Relaxed structures: β-Al0.25Ga1.75O3/β-Al1.25In0.5Ga0.25O3 on β-Al0.25Ga1.75O3(001)

Each layer is strained to the substrate's lattice, and an alloy is one ordered cell. In a superlattice, the layers' middles were held while the interfaces relaxed.

A superlattice of the two layers (Al15Ga20In5O60), relaxed in r2SCAN:
100
Lattice="12.198 0 0 0 3.023 0 5.57 0 28.332" pbc="T T T"
O 1.764 0 0.5
O 7.963 1.512 0.735
Ga 10.799 0 1.132
Ga 4.776 1.512 1.222
O 5.802 0 1.452
O 11.771 1.512 1.481
Ga 1.498 1.512 1.689
Al 7.621 0 1.837
O 9.439 0 2.432
O 3.379 1.512 2.44
O 1.332 0 3.145
O 7.424 1.512 3.146
Ga 9.307 1.512 3.837
Ga 3.2 0 3.855
O 5.127 0 4.168
O 11.187 1.512 4.188
Ga 12.188 0 4.453
Ga 6.131 1.512 4.491
O 8.913 0 4.987
O 2.871 1.512 5.023
O 12.652 0 6.221
O 6.526 1.512 6.283
Ga 9.39 0 6.757
Ga 3.366 1.512 6.79
O 10.39 1.512 7.049
O 4.372 0 7.074
Al 6.204 0 7.389
Ga 12.309 1.512 7.38
O 8.026 0 8.031
O 2.005 1.512 8.069
O 6.021 1.512 8.739
O 12.141 0 8.781
Ga 7.889 1.512 9.441
Ga 14.035 0 9.478
O 3.739 0 9.805
O 9.792 1.512 9.775
Ga 10.787 0 10.068
Ga 4.754 1.512 10.128
O 7.5 0 10.598
O 13.715 1.512 10.646
O 11.222 0 11.837
O 5.196 1.512 11.93
Ga 7.976 0 12.375
Ga 14.265 1.512 12.388
O 8.967 1.512 12.612
O 3.065 0 12.758
Ga 10.847 1.512 12.981
Al 4.93 0 13.072
O 12.819 1.512 13.56
O 6.724 0 13.752
O 10.605 0 14.395
O 4.822 1.512 14.426
In 12.679 0 15.092
Al 6.625 1.512 15.16
O 8.468 1.512 15.409
O 14.743 0 15.519
Al 9.356 0 15.711
Ga 3.542 1.512 15.755
O 6.367 0 16.308
O 12.204 1.512 16.416
O 9.733 0 17.448
O 4.067 1.512 17.487
Al 12.741 1.512 18.046
Al 6.761 0 18.08
O 13.625 0 18.326
O 7.662 1.512 18.327
Al 9.485 1.512 18.58
In 15.746 0 18.819
O 11.366 1.512 19.155
O 5.632 0 19.504
O 9.287 0 20.01
O 15.781 1.512 20.337
In 11.323 0 20.717
Al 5.447 1.512 20.917
O 13.419 0 21.129
O 7.263 1.512 21.181
Al 8.133 0 21.419
Ga 14.373 1.512 21.514
O 5.158 0 22.052
O 10.969 1.512 22.091
O 8.505 0 23.169
O 14.947 1.512 23.206
Al 11.472 1.512 23.743
Al 5.519 0 23.807
O 12.358 0 24.032
O 6.405 1.512 24.059
Al 8.241 1.512 24.301
In 14.449 0 24.535
O 10.117 1.512 24.888
O 16.562 0 25.199
O 8.045 0 25.727
O 14.501 1.512 26.05
In 10.097 0 26.465
Al 16.373 1.512 26.554
O 12.204 0 26.853
O 5.986 1.512 26.903
Al 6.879 0 27.107
Ga 13.139 1.512 27.31
O 16.031 0 27.666
O 9.74 1.512 27.84
